Relaxed structures from a DFT study of an ordered alloy with Be on 1 of 8 Ga sites in GaAs (F-43m); neutral Ga7BeAs8 cell of symmetry F-43m, in shear on (111) along [11-2]

They can include metastable forms, forms that only their symmetry keeps from distorting, and reference structures, such as a clean host or a free molecule. Many lattices were held, and may come from another functional.

The crystal with its guest (Ga7BeAs8), relaxed in r2SCAN with the lattice free:
{"group": "F-43m", "cell": {"a": 11.208}, "sites": [["As", "16e", 0.1182, 0.1182, 0.1182], ["As", "16e", 0.1257, 0.1257, 0.6257], ["Be", "4a", 0, 0, 0], ["Ga", "4b", 0, 0, 0.5], ["Ga", "24g", 0.0046, 0.25, 0.25]]}

The crystal with its guest (Ga7BeAs8), relaxed in r2SCAN with its shear strain held at 1.4% and its other strains free:
{"group": "Cm", "cell": {"a": 13.662, "b": 7.94, "c": 7.972, "beta": 125.52}, "sites": [["As", "2a", 0.3744, 0, 0.626], ["As", "2a", 0.3745, 0, 0.1236], ["As", "2a", 0.382, 0.5, 0.6454], ["As", "2a", 0.382, 0.5, 0.1188], ["As", "4b", 0.1182, 0.2365, 0.1184], ["As", "4b", 0.126, 0.2486, 0.6262], ["Be", "2a", 0.4999, 0.5, 0.9997], ["Ga", "2a", 0.0044, 0.5, 0.0042], ["Ga", "2a", 0.4951, 0.5, 0.4949], ["Ga", "2a", 0.4999, 0, 0.4999], ["Ga", "4b", 0.2498, 0.2546, 0.4949], ["Ga", "4b", 0.2499, 0.2545, 0.0043]]}

The crystal with its guest (Ga7BeAs8), relaxed in r2SCAN with its shear strain held at 3.5% and its other strains free:
{"group": "Cm", "cell": {"a": 13.571, "b": 7.964, "c": 8.043, "beta": 125.94}, "sites": [["As", "2a", 0.3746, 0, 0.6264], ["As", "2a", 0.3748, 0, 0.1242], ["As", "2a", 0.3823, 0.5, 0.6457], ["As", "2a", 0.3825, 0.5, 0.1198], ["As", "4b", 0.1183, 0.2365, 0.1188], ["As", "4b", 0.1263, 0.2486, 0.6267], ["Be", "2a", 0.4996, 0.5, 0.9991], ["Ga", "2a", 0.0042, 0.5, 0.0037], ["Ga", "2a", 0.4949, 0.5, 0.4944], ["Ga", "2a", 0.4997, 0, 0.4995], ["Ga", "4b", 0.2495, 0.2545, 0.4944], ["Ga", "4b", 0.2496, 0.2544, 0.0036]]}

The crystal with its guest (Ga7BeAs8), relaxed in r2SCAN with its shear strain held at 7% and its other strains free:
{"group": "Cm", "cell": {"a": 13.43, "b": 8.005, "c": 8.163, "beta": 126.73}, "sites": [["As", "2a", 0.375, 0, 0.627], ["As", "2a", 0.3752, 0, 0.1254], ["As", "2a", 0.3829, 0.5, 0.6459], ["As", "2a", 0.3832, 0.5, 0.1212], ["As", "4b", 0.1182, 0.2366, 0.1191], ["As", "4b", 0.127, 0.2486, 0.6277], ["Be", "2a", 0.499, 0.5, 0.998], ["Ga", "2a", 0.0038, 0.5, 0.0031], ["Ga", "2a", 0.4944, 0.5, 0.4935], ["Ga", "2a", 0.4994, 0, 0.4991], ["Ga", "4b", 0.2491, 0.2544, 0.4935], ["Ga", "4b", 0.2492, 0.2543, 0.003]]}

The crystal with its guest (Ga7BeAs8), relaxed in r2SCAN with its shear strain held at 10.5% and its other strains free:
{"group": "Cm", "cell": {"a": 13.302, "b": 8.057, "c": 8.281, "beta": 127.66}, "sites": [["As", "2a", 0.3753, 0, 0.6271], ["As", "2a", 0.3754, 0, 0.1256], ["As", "2a", 0.3835, 0.5, 0.6461], ["As", "2a", 0.3838, 0.5, 0.1225], ["As", "4b", 0.1181, 0.2368, 0.1191], ["As", "4b", 0.1274, 0.2487, 0.6282], ["Be", "2a", 0.4988, 0.5, 0.9979], ["Ga", "2a", 0.0035, 0.5, 0.0026], ["Ga", "2a", 0.4941, 0.5, 0.4933], ["Ga", "2a", 0.4992, 0, 0.4984], ["Ga", "4b", 0.2488, 0.2543, 0.0025], ["Ga", "4b", 0.2489, 0.2544, 0.4933]]}

The crystal with its guest (Ga7BeAs8), relaxed in r2SCAN with its shear strain held at 14% and its other strains free:
{"group": "Cm", "cell": {"a": 13.193, "b": 8.104, "c": 8.403, "beta": 128.66}, "sites": [["As", "2a", 0.3755, 0, 0.627], ["As", "2a", 0.3756, 0, 0.1262], ["As", "2a", 0.3841, 0.5, 0.6461], ["As", "2a", 0.3844, 0.5, 0.1238], ["As", "4b", 0.118, 0.2369, 0.119], ["As", "4b", 0.128, 0.2488, 0.6289], ["Be", "2a", 0.4986, 0.5, 0.9978], ["Ga", "2a", 0.003, 0.5, 0.0022], ["Ga", "2a", 0.4939, 0.5, 0.4929], ["Ga", "2a", 0.4989, 0, 0.4981], ["Ga", "4b", 0.2485, 0.2543, 0.0022], ["Ga", "4b", 0.2485, 0.2543, 0.4929]]}

The crystal with its guest (Ga7BeAs8), relaxed in r2SCAN with its shear strain held at 17.5% and its other strains free:
{"group": "Cm", "cell": {"a": 13.098, "b": 8.148, "c": 8.526, "beta": 129.72}, "sites": [["As", "2a", 0.3757, 0, 0.627], ["As", "2a", 0.3759, 0, 0.1268], ["As", "2a", 0.3849, 0.5, 0.6462], ["As", "2a", 0.3852, 0.5, 0.1252], ["As", "4b", 0.1178, 0.2371, 0.1187], ["As", "4b", 0.1287, 0.2489, 0.6295], ["Be", "2a", 0.4984, 0.5, 0.9977], ["Ga", "2a", 0.0023, 0.5, 0.0016], ["Ga", "2a", 0.4937, 0.5, 0.4928], ["Ga", "2a", 0.4986, 0, 0.498], ["Ga", "4b", 0.2481, 0.2543, 0.0018], ["Ga", "4b", 0.2481, 0.2545, 0.4923]]}

The crystal with its guest (Ga7BeAs8), relaxed in r2SCAN with its shear strain held at 21% and its other strains free:
{"group": "Cm", "cell": {"a": 13.022, "b": 8.191, "c": 8.651, "beta": 130.85}, "sites": [["As", "2a", 0.3759, 0, 0.6267], ["As", "2a", 0.3762, 0, 0.1273], ["As", "2a", 0.3857, 0.5, 0.6462], ["As", "2a", 0.386, 0.5, 0.1266], ["As", "4b", 0.1174, 0.2372, 0.1182], ["As", "4b", 0.1297, 0.249, 0.6303], ["Be", "2a", 0.498, 0.5, 0.9976], ["Ga", "2a", 0.0015, 0.5, 0.0009], ["Ga", "2a", 0.4937, 0.5, 0.4929], ["Ga", "2a", 0.4984, 0, 0.4979], ["Ga", "4b", 0.2476, 0.2544, 0.4917], ["Ga", "4b", 0.2476, 0.2543, 0.0017]]}

The crystal with its guest (Ga7BeAs8), relaxed in r2SCAN with its shear strain held at 24.5% and its other strains free:
{"group": "Cm", "cell": {"a": 12.959, "b": 8.235, "c": 8.776, "beta": 132.03}, "sites": [["As", "2a", 0.3764, 0, 0.6263], ["As", "2a", 0.3767, 0, 0.1279], ["As", "2a", 0.3863, 0.5, 0.6459], ["As", "2a", 0.3865, 0.5, 0.1279], ["As", "4b", 0.1168, 0.2372, 0.1174], ["As", "4b", 0.1308, 0.249, 0.6314], ["Be", "2a", 0.4973, 0.5, 0.9971], ["Ga", "2a", 0.0008, 0.5, 0.0002], ["Ga", "2a", 0.4938, 0.5, 0.4932], ["Ga", "2a", 0.4986, 0, 0.498], ["Ga", "4b", 0.2471, 0.2542, 0.491], ["Ga", "4b", 0.2472, 0.2541, 0.002]]}

The crystal with its guest (Ga7BeAs8), relaxed in r2SCAN with its shear strain held at 28% and its other strains free:
{"group": "Cm", "cell": {"a": 12.91, "b": 8.268, "c": 8.904, "beta": 133.23}, "sites": [["As", "2a", 0.3772, 0, 0.6265], ["As", "2a", 0.3774, 0, 0.1288], ["As", "2a", 0.3872, 0.5, 0.1291], ["As", "2a", 0.3872, 0.5, 0.6456], ["As", "4b", 0.1163, 0.2372, 0.1168], ["As", "4b", 0.1321, 0.2491, 0.6325], ["Be", "2a", 0.4964, 0.5, 0.9961], ["Ga", "2a", 0.4935, 0.5, 0.4928], ["Ga", "2a", 0.4984, 0, 0.4979], ["Ga", "2a", 0.5, 0, 0.9994], ["Ga", "4b", 0.2465, 0.2539, 0.002], ["Ga", "4b", 0.2465, 0.2541, 0.4905]]}

The crystal with its guest (Ga7BeAs8), relaxed in r2SCAN with its shear strain held at 31.5% and its other strains free:
{"group": "Cm", "cell": {"a": 12.876, "b": 8.296, "c": 9.035, "beta": 134.43}, "sites": [["As", "2a", 0.3781, 0, 0.6268], ["As", "2a", 0.3784, 0, 0.1301], ["As", "2a", 0.3881, 0.5, 0.1307], ["As", "2a", 0.3882, 0.5, 0.6456], ["As", "4b", 0.1159, 0.2372, 0.1161], ["As", "4b", 0.1336, 0.249, 0.6338], ["Be", "2a", 0.4953, 0.5, 0.9951], ["Ga", "2a", 0.4931, 0.5, 0.4928], ["Ga", "2a", 0.498, 0, 0.4981], ["Ga", "2a", 0.4989, 0, 0.9987], ["Ga", "4b", 0.2456, 0.254, 0.4895], ["Ga", "4b", 0.2457, 0.2539, 0.0017]]}

The crystal with its guest (Ga7BeAs8), relaxed in r2SCAN with its shear strain held at 35% and its other strains free:
{"group": "Cm", "cell": {"a": 12.823, "b": 8.316, "c": 8.989, "beta": 134.35}, "sites": [["As", "2a", 0.2435, 0, 0.3541], ["As", "2a", 0.2477, 0, 0.8683], ["As", "2a", 0.2522, 0.5, 0.3728], ["As", "2a", 0.2562, 0.5, 0.8669], ["As", "4b", 0.4999, 0.263, 0.8845], ["As", "4b", 0.4999, 0.2489, 0.3642], ["Be", "2a", 0.4999, 0.5, 0.0059], ["Ga", "2a", 0.0001, 0.5, 0.5073], ["Ga", "2a", 0.0002, 0, 0.5025], ["Ga", "2a", 0.0003, 0.5, 0.003], ["Ga", "4b", 0.2435, 0.2537, 0.9989], ["Ga", "4b", 0.2567, 0.2463, 0.5119]]}

The crystal with its guest (Ga7BeAs8), relaxed in r2SCAN with its shear strain held at 42% and its other strains free:
{"group": "Cm", "cell": {"a": 12.674, "b": 8.331, "c": 8.591, "beta": 131.85}, "sites": [["As", "2a", 0.2451, 0, 0.8614], ["As", "2a", 0.246, 0, 0.3543], ["As", "2a", 0.2527, 0.5, 0.8604], ["As", "2a", 0.2533, 0.5, 0.3705], ["As", "4b", 0.4991, 0.2489, 0.3572], ["As", "4b", 0.4996, 0.2634, 0.886], ["Be", "2a", 0, 0, 0.0095], ["Ga", "2a", 0.0005, 0, 0.5035], ["Ga", "2a", 0.0006, 0.5, 0.5085], ["Ga", "2a", 0.0006, 0.5, 0.0086], ["Ga", "4b", 0.2428, 0.2531, 0.001], ["Ga", "4b", 0.2591, 0.2467, 0.5175]]}

The crystal with its guest (Ga7BeAs8), relaxed in r2SCAN with its shear strain held at 45.5% and its other strains free:
{"group": "Cm", "cell": {"a": 12.59, "b": 8.343, "c": 8.387, "beta": 130.52}, "sites": [["As", "2a", 0.2439, 0, 0.8574], ["As", "2a", 0.2469, 0, 0.3538], ["As", "2a", 0.2505, 0.5, 0.8558], ["As", "2a", 0.254, 0.5, 0.37], ["As", "4b", 0.4984, 0.2489, 0.3529], ["As", "4b", 0.4996, 0.2634, 0.8865], ["Be", "2a", 0, 0, 0.0109], ["Ga", "2a", 0.0006, 0.5, 0.5087], ["Ga", "2a", 0.0008, 0, 0.5042], ["Ga", "2a", 0.0017, 0.5, 0.014], ["Ga", "4b", 0.2425, 0.2529, 0.0023], ["Ga", "4b", 0.2604, 0.2467, 0.5209]]}

The crystal with its guest (Ga7BeAs8), relaxed in r2SCAN with its shear strain held at 38.5% and its other strains free:
{"group": "Cm", "cell": {"a": 12.748, "b": 8.323, "c": 8.79, "beta": 133.11}, "sites": [["As", "2a", 0.2446, 0, 0.3544], ["As", "2a", 0.2462, 0, 0.8652], ["As", "2a", 0.2527, 0.5, 0.3714], ["As", "2a", 0.2543, 0.5, 0.8633], ["As", "4b", 0.4997, 0.249, 0.361], ["As", "4b", 0.4998, 0.2631, 0.8855], ["Be", "2a", 0.5, 0.5, 0.0076], ["Ga", "2a", 0, 0.5, 0.5073], ["Ga", "2a", 0.0001, 0.5, 0.0054], ["Ga", "2a", 0.0004, 0, 0.5029], ["Ga", "4b", 0.2432, 0.2536, 0.9999], ["Ga", "4b", 0.2582, 0.2466, 0.5149]]}

The crystal with its guest (Ga7BeAs8), relaxed in PBEsol with the lattice free:
{"group": "F-43m", "cell": {"a": 11.179}, "sites": [["As", "16e", 0.1175, 0.1175, 0.3825], ["As", "16e", 0.1258, 0.1258, 0.8742], ["Be", "4b", 0, 0, 0.5], ["Ga", "4a", 0, 0, 0], ["Ga", "24g", 0.005, 0.25, 0.25]]}

The crystal with its guest (Ga7BeAs8), relaxed in PBEsol with its shear strain held at 1.4% and its other strains free:
{"group": "Cm", "cell": {"a": 13.628, "b": 7.92, "c": 7.952, "beta": 125.52}, "sites": [["As", "2a", 0.3743, 0, 0.6261], ["As", "2a", 0.3743, 0, 0.1231], ["As", "2a", 0.3827, 0.5, 0.6475], ["As", "2a", 0.3828, 0.5, 0.1182], ["As", "4b", 0.1176, 0.2352, 0.1178], ["As", "4b", 0.1261, 0.2483, 0.6263], ["Be", "2a", 0.4999, 0.5, 0.9997], ["Ga", "2a", 0.0047, 0.5, 0.0045], ["Ga", "2a", 0.4948, 0.5, 0.4946], ["Ga", "2a", 0.4999, 0, 0.4998], ["Ga", "4b", 0.2498, 0.255, 0.4946], ["Ga", "4b", 0.2498, 0.255, 0.0046]]}

The crystal with its guest (Ga7BeAs8), relaxed in PBEsol with its shear strain held at 3.5% and its other strains free:
{"group": "Cm", "cell": {"a": 13.534, "b": 7.946, "c": 8.022, "beta": 125.93}, "sites": [["As", "2a", 0.3744, 0, 0.6265], ["As", "2a", 0.3746, 0, 0.1239], ["As", "2a", 0.383, 0.5, 0.6477], ["As", "2a", 0.3832, 0.5, 0.1192], ["As", "4b", 0.1175, 0.2352, 0.1181], ["As", "4b", 0.1265, 0.2483, 0.627], ["Be", "2a", 0.4995, 0.5, 0.999], ["Ga", "2a", 0.0044, 0.5, 0.0039], ["Ga", "2a", 0.4946, 0.5, 0.4941], ["Ga", "2a", 0.4998, 0, 0.4995], ["Ga", "4b", 0.2496, 0.255, 0.4939], ["Ga", "4b", 0.2496, 0.2549, 0.0041]]}

The crystal with its guest (Ga7BeAs8), relaxed in PBEsol with its shear strain held at 7% and its other strains free:
{"group": "Cm", "cell": {"a": 13.396, "b": 7.986, "c": 8.142, "beta": 126.74}, "sites": [["As", "2a", 0.3748, 0, 0.627], ["As", "2a", 0.3751, 0, 0.1249], ["As", "2a", 0.3837, 0.5, 0.648], ["As", "2a", 0.384, 0.5, 0.1208], ["As", "4b", 0.1176, 0.2353, 0.1184], ["As", "4b", 0.1272, 0.2484, 0.628], ["Be", "2a", 0.499, 0.5, 0.9981], ["Ga", "2a", 0.0039, 0.5, 0.0032], ["Ga", "2a", 0.4942, 0.5, 0.4934], ["Ga", "2a", 0.4994, 0, 0.4989], ["Ga", "4b", 0.2491, 0.2549, 0.4931], ["Ga", "4b", 0.2491, 0.2548, 0.0034]]}

The crystal with its guest (Ga7BeAs8), relaxed in PBEsol with its shear strain held at 10.5% and its other strains free:
{"group": "Cm", "cell": {"a": 13.268, "b": 8.036, "c": 8.259, "beta": 127.67}, "sites": [["As", "2a", 0.3751, 0, 0.6272], ["As", "2a", 0.3753, 0, 0.1255], ["As", "2a", 0.3843, 0.5, 0.648], ["As", "2a", 0.3847, 0.5, 0.122], ["As", "4b", 0.1174, 0.2354, 0.1184], ["As", "4b", 0.1278, 0.2485, 0.6287], ["Be", "2a", 0.4985, 0.5, 0.9975], ["Ga", "2a", 0.0036, 0.5, 0.0028], ["Ga", "2a", 0.494, 0.5, 0.4931], ["Ga", "2a", 0.4992, 0, 0.4986], ["Ga", "4b", 0.2487, 0.2549, 0.4926], ["Ga", "4b", 0.2488, 0.2548, 0.003]]}

The crystal with its guest (Ga7BeAs8), relaxed in PBEsol with its shear strain held at 14% and its other strains free:
{"group": "Cm", "cell": {"a": 13.155, "b": 8.087, "c": 8.378, "beta": 128.69}, "sites": [["As", "2a", 0.3752, 0, 0.627], ["As", "2a", 0.3754, 0, 0.1258], ["As", "2a", 0.385, 0.5, 0.6482], ["As", "2a", 0.3854, 0.5, 0.1235], ["As", "4b", 0.1171, 0.2356, 0.1181], ["As", "4b", 0.1285, 0.2487, 0.6293], ["Be", "2a", 0.4981, 0.5, 0.9973], ["Ga", "2a", 0.0031, 0.5, 0.0022], ["Ga", "2a", 0.494, 0.5, 0.4932], ["Ga", "2a", 0.4988, 0, 0.4982], ["Ga", "4b", 0.2484, 0.255, 0.4921], ["Ga", "4b", 0.2484, 0.2549, 0.0028]]}

The crystal with its guest (Ga7BeAs8), relaxed in PBEsol with its shear strain held at 17.5% and its other strains free:
{"group": "Cm", "cell": {"a": 13.056, "b": 8.133, "c": 8.498, "beta": 129.73}, "sites": [["As", "2a", 0.3754, 0, 0.6269], ["As", "2a", 0.3757, 0, 0.1264], ["As", "2a", 0.3859, 0.5, 0.6484], ["As", "2a", 0.3862, 0.5, 0.125], ["As", "4b", 0.1169, 0.2357, 0.1179], ["As", "4b", 0.1294, 0.2488, 0.6302], ["Be", "2a", 0.4976, 0.5, 0.9968], ["Ga", "2a", 0.0023, 0.5, 0.0014], ["Ga", "2a", 0.494, 0.5, 0.4931], ["Ga", "2a", 0.4985, 0, 0.4979], ["Ga", "4b", 0.248, 0.2548, 0.0024], ["Ga", "4b", 0.248, 0.255, 0.4915]]}

The crystal with its guest (Ga7BeAs8), relaxed in PBEsol with its shear strain held at 21% and its other strains free:
{"group": "Cm", "cell": {"a": 12.977, "b": 8.179, "c": 8.621, "beta": 130.88}, "sites": [["As", "2a", 0.3758, 0, 0.6267], ["As", "2a", 0.376, 0, 0.127], ["As", "2a", 0.3868, 0.5, 0.6485], ["As", "2a", 0.387, 0.5, 0.1264], ["As", "4b", 0.1164, 0.2359, 0.1173], ["As", "4b", 0.1305, 0.2489, 0.6311], ["Be", "2a", 0.4968, 0.5, 0.9963], ["Ga", "2a", 0.0015, 0.5, 0.0007], ["Ga", "2a", 0.494, 0.5, 0.4932], ["Ga", "2a", 0.4983, 0, 0.4978], ["Ga", "4b", 0.2474, 0.2548, 0.0024], ["Ga", "4b", 0.2475, 0.255, 0.4909]]}

The crystal with its guest (Ga7BeAs8), relaxed in PBEsol with its shear strain held at 24.5% and its other strains free:
{"group": "Cm", "cell": {"a": 12.905, "b": 8.221, "c": 8.742, "beta": 132.05}, "sites": [["As", "2a", 0.3762, 0, 0.6264], ["As", "2a", 0.3764, 0, 0.1276], ["As", "2a", 0.3878, 0.5, 0.6487], ["As", "2a", 0.3879, 0.5, 0.1279], ["As", "4b", 0.1158, 0.2359, 0.1164], ["As", "4b", 0.1318, 0.2491, 0.6323], ["Be", "2a", 0.4959, 0.5, 0.9954], ["Ga", "2a", 0.0005, 0.5, 0.9999], ["Ga", "2a", 0.4942, 0.5, 0.4936], ["Ga", "2a", 0.4983, 0, 0.4979], ["Ga", "4b", 0.2469, 0.2548, 0.0024], ["Ga", "4b", 0.247, 0.255, 0.4902]]}

The crystal with its guest (Ga7BeAs8), relaxed in PBEsol with its shear strain held at 28% and its other strains free:
{"group": "Cm", "cell": {"a": 12.851, "b": 8.259, "c": 8.865, "beta": 133.25}, "sites": [["As", "2a", 0.3768, 0, 0.6262], ["As", "2a", 0.377, 0, 0.1286], ["As", "2a", 0.3889, 0.5, 0.6487], ["As", "2a", 0.389, 0.5, 0.1297], ["As", "4b", 0.1149, 0.2359, 0.1152], ["As", "4b", 0.1336, 0.2492, 0.6339], ["Be", "2a", 0.4946, 0.5, 0.9943], ["Ga", "2a", 0.4944, 0.5, 0.494], ["Ga", "2a", 0.4983, 0, 0.4982], ["Ga", "2a", 0.4991, 0, 0.9988], ["Ga", "4b", 0.2462, 0.2548, 0.0026], ["Ga", "4b", 0.2463, 0.2549, 0.4891]]}

The crystal with its guest (Ga7BeAs8), relaxed in PBEsol with its shear strain held at 35% and its other strains free:
{"group": "Cm", "cell": {"a": 12.749, "b": 8.294, "c": 8.931, "beta": 134.32}, "sites": [["As", "2a", 0.2423, 0, 0.3502], ["As", "2a", 0.2472, 0, 0.8679], ["As", "2a", 0.2526, 0.5, 0.3732], ["As", "2a", 0.2574, 0.5, 0.8654], ["As", "4b", 0.4998, 0.2643, 0.8869], ["As", "4b", 0.4999, 0.2492, 0.3607], ["Be", "2a", 0.0001, 0, 0.0096], ["Ga", "2a", 0.0002, 0.5, 0.5054], ["Ga", "2a", 0.0002, 0, 0.5022], ["Ga", "2a", 0.0002, 0.5, 0.0058], ["Ga", "4b", 0.2419, 0.2548, 0.9981], ["Ga", "4b", 0.2583, 0.2452, 0.5144]]}

The crystal with its guest (Ga7BeAs8), relaxed in PBEsol with its shear strain held at 38.5% and its other strains free:
{"group": "Cm", "cell": {"a": 12.657, "b": 8.315, "c": 8.713, "beta": 133.09}, "sites": [["As", "2a", 0.2428, 0, 0.3488], ["As", "2a", 0.2462, 0, 0.8654], ["As", "2a", 0.2531, 0.5, 0.3726], ["As", "2a", 0.2563, 0.5, 0.8619], ["As", "4b", 0.4996, 0.2494, 0.3571], ["As", "4b", 0.4997, 0.2644, 0.8876], ["Be", "2a", 0.0001, 0, 0.0117], ["Ga", "2a", 0.0002, 0.5, 0.5049], ["Ga", "2a", 0.0003, 0, 0.503], ["Ga", "2a", 0.0004, 0.5, 0.0095], ["Ga", "4b", 0.2415, 0.255, 0.9992], ["Ga", "4b", 0.2595, 0.245, 0.5172]]}

The crystal with its guest (Ga7BeAs8), relaxed in PBEsol with its shear strain held at 31.5% and its other strains free:
{"group": "Cm", "cell": {"a": 12.811, "b": 8.282, "c": 8.992, "beta": 134.47}, "sites": [["As", "2a", 0.3776, 0, 0.6259], ["As", "2a", 0.3784, 0, 0.1304], ["As", "2a", 0.3903, 0.5, 0.1318], ["As", "2a", 0.3903, 0.5, 0.6491], ["As", "4b", 0.114, 0.2359, 0.1139], ["As", "4b", 0.136, 0.2491, 0.6361], ["Be", "2a", 0.4928, 0.5, 0.9929], ["Ga", "2a", 0.4946, 0.5, 0.4945], ["Ga", "2a", 0.497, 0, 0.9967], ["Ga", "2a", 0.4983, 0, 0.4984], ["Ga", "4b", 0.2451, 0.255, 0.4875], ["Ga", "4b", 0.2453, 0.2547, 0.0026]]}

The crystal with its guest (Ga7BeAs8), relaxed in RPBE with the lattice free:
{"group": "F-43m", "cell": {"a": 11.455}, "sites": [["As", "16e", 0.1176, 0.1176, 0.6176], ["As", "16e", 0.1257, 0.1257, 0.1257], ["Be", "4b", 0, 0, 0.5], ["Ga", "4a", 0, 0, 0], ["Ga", "24g", 0.0048, 0.25, 0.75]]}

The crystal with its guest (Ga7BeAs8), relaxed in RPBE with its shear strain held at 1.4% and its other strains free:
{"group": "Cm", "cell": {"a": 13.964, "b": 8.114, "c": 8.148, "beta": 125.52}, "sites": [["As", "2a", 0.3744, 0, 0.626], ["As", "2a", 0.3745, 0, 0.1233], ["As", "2a", 0.3826, 0.5, 0.6474], ["As", "2a", 0.3827, 0.5, 0.1181], ["As", "4b", 0.1176, 0.2352, 0.1178], ["As", "4b", 0.1259, 0.2486, 0.6261], ["Be", "2a", 0.5, 0.5, 0.9999], ["Ga", "2a", 0.0047, 0.5, 0.0045], ["Ga", "2a", 0.4949, 0.5, 0.4947], ["Ga", "2a", 0.4999, 0, 0.4997], ["Ga", "4b", 0.2498, 0.2548, 0.0044], ["Ga", "4b", 0.2498, 0.2548, 0.4948]]}

The crystal with its guest (Ga7BeAs8), relaxed in RPBE with its shear strain held at 3.5% and its other strains free:
{"group": "Cm", "cell": {"a": 13.872, "b": 8.137, "c": 8.222, "beta": 125.95}, "sites": [["As", "2a", 0.3746, 0, 0.6265], ["As", "2a", 0.3747, 0, 0.124], ["As", "2a", 0.3829, 0.5, 0.6477], ["As", "2a", 0.3831, 0.5, 0.119], ["As", "4b", 0.1177, 0.2352, 0.1182], ["As", "4b", 0.1262, 0.2485, 0.6266], ["Be", "2a", 0.4998, 0.5, 0.9996], ["Ga", "2a", 0.0044, 0.5, 0.004], ["Ga", "2a", 0.4945, 0.5, 0.4941], ["Ga", "2a", 0.4997, 0, 0.4993], ["Ga", "4b", 0.2496, 0.2547, 0.0038], ["Ga", "4b", 0.2496, 0.2548, 0.4943]]}

The crystal with its guest (Ga7BeAs8), relaxed in RPBE with its shear strain held at 7% and its other strains free:
{"group": "Cm", "cell": {"a": 13.729, "b": 8.18, "c": 8.344, "beta": 126.74}, "sites": [["As", "2a", 0.3749, 0, 0.6268], ["As", "2a", 0.375, 0, 0.1249], ["As", "2a", 0.3835, 0.5, 0.6479], ["As", "2a", 0.3838, 0.5, 0.1204], ["As", "4b", 0.1176, 0.2353, 0.1184], ["As", "4b", 0.1269, 0.2486, 0.6276], ["Be", "2a", 0.4993, 0.5, 0.9987], ["Ga", "2a", 0.004, 0.5, 0.0033], ["Ga", "2a", 0.4944, 0.5, 0.4936], ["Ga", "2a", 0.4994, 0, 0.4988], ["Ga", "4b", 0.2492, 0.2547, 0.0033], ["Ga", "4b", 0.2492, 0.2547, 0.4936]]}

The crystal with its guest (Ga7BeAs8), relaxed in RPBE with its shear strain held at 10.5% and its other strains free:
{"group": "Cm", "cell": {"a": 13.599, "b": 8.228, "c": 8.466, "beta": 127.65}, "sites": [["As", "2a", 0.3752, 0, 0.6269], ["As", "2a", 0.3752, 0, 0.1255], ["As", "2a", 0.384, 0.5, 0.648], ["As", "2a", 0.3844, 0.5, 0.1215], ["As", "4b", 0.1174, 0.2354, 0.1184], ["As", "4b", 0.1275, 0.2487, 0.6283], ["Be", "2a", 0.4989, 0.5, 0.9981], ["Ga", "2a", 0.0035, 0.5, 0.0028], ["Ga", "2a", 0.4943, 0.5, 0.4934], ["Ga", "2a", 0.4992, 0, 0.4984], ["Ga", "4b", 0.2488, 0.2547, 0.003], ["Ga", "4b", 0.2489, 0.2547, 0.493]]}

The crystal with its guest (Ga7BeAs8), relaxed in RPBE with its shear strain held at 14% and its other strains free:
{"group": "Cm", "cell": {"a": 13.488, "b": 8.274, "c": 8.592, "beta": 128.64}, "sites": [["As", "2a", 0.3754, 0, 0.627], ["As", "2a", 0.3755, 0, 0.1261], ["As", "2a", 0.3846, 0.5, 0.648], ["As", "2a", 0.385, 0.5, 0.1227], ["As", "4b", 0.1172, 0.2355, 0.1182], ["As", "4b", 0.1281, 0.2487, 0.6289], ["Be", "2a", 0.4986, 0.5, 0.998], ["Ga", "2a", 0.0031, 0.5, 0.0023], ["Ga", "2a", 0.4941, 0.5, 0.4931], ["Ga", "2a", 0.499, 0, 0.4982], ["Ga", "4b", 0.2485, 0.2546, 0.0027], ["Ga", "4b", 0.2486, 0.2547, 0.4925]]}

The crystal with its guest (Ga7BeAs8), relaxed in RPBE with its shear strain held at 17.5% and its other strains free:
{"group": "Cm", "cell": {"a": 13.396, "b": 8.318, "c": 8.72, "beta": 129.71}, "sites": [["As", "2a", 0.3757, 0, 0.627], ["As", "2a", 0.3759, 0, 0.1268], ["As", "2a", 0.3853, 0.5, 0.648], ["As", "2a", 0.3857, 0.5, 0.1239], ["As", "4b", 0.117, 0.2356, 0.1179], ["As", "4b", 0.1288, 0.2488, 0.6295], ["Be", "2a", 0.4985, 0.5, 0.998], ["Ga", "2a", 0.0025, 0.5, 0.0018], ["Ga", "2a", 0.4938, 0.5, 0.4928], ["Ga", "2a", 0.4988, 0, 0.4982], ["Ga", "4b", 0.2481, 0.2545, 0.0023], ["Ga", "4b", 0.2481, 0.2546, 0.492]]}

The crystal with its guest (Ga7BeAs8), relaxed in RPBE with its shear strain held at 21% and its other strains free:
{"group": "Cm", "cell": {"a": 13.316, "b": 8.356, "c": 8.848, "beta": 130.81}, "sites": [["As", "2a", 0.376, 0, 0.6266], ["As", "2a", 0.3762, 0, 0.1273], ["As", "2a", 0.386, 0.5, 0.6482], ["As", "2a", 0.3864, 0.5, 0.1256], ["As", "4b", 0.1167, 0.2356, 0.1174], ["As", "4b", 0.1298, 0.2489, 0.6304], ["Be", "2a", 0.498, 0.5, 0.9979], ["Ga", "2a", 0.0017, 0.5, 0.0009], ["Ga", "2a", 0.4937, 0.5, 0.4931], ["Ga", "2a", 0.4986, 0, 0.498], ["Ga", "4b", 0.2476, 0.2546, 0.491], ["Ga", "4b", 0.2476, 0.2546, 0.0023]]}

The crystal with its guest (Ga7BeAs8), relaxed in RPBE with its shear strain held at 24.5% and its other strains free:
{"group": "Cm", "cell": {"a": 13.258, "b": 8.399, "c": 8.979, "beta": 132.01}, "sites": [["As", "2a", 0.3764, 0, 0.6267], ["As", "2a", 0.3765, 0, 0.1276], ["As", "2a", 0.3868, 0.5, 0.6483], ["As", "2a", 0.3871, 0.5, 0.1266], ["As", "4b", 0.1161, 0.2357, 0.1166], ["As", "4b", 0.1308, 0.249, 0.6312], ["Be", "2a", 0.4976, 0.5, 0.9975], ["Ga", "2a", 0.0009, 0.5, 0.0005], ["Ga", "2a", 0.4938, 0.5, 0.4934], ["Ga", "2a", 0.4984, 0, 0.4979], ["Ga", "4b", 0.2472, 0.2545, 0.0024], ["Ga", "4b", 0.2472, 0.2545, 0.4905]]}
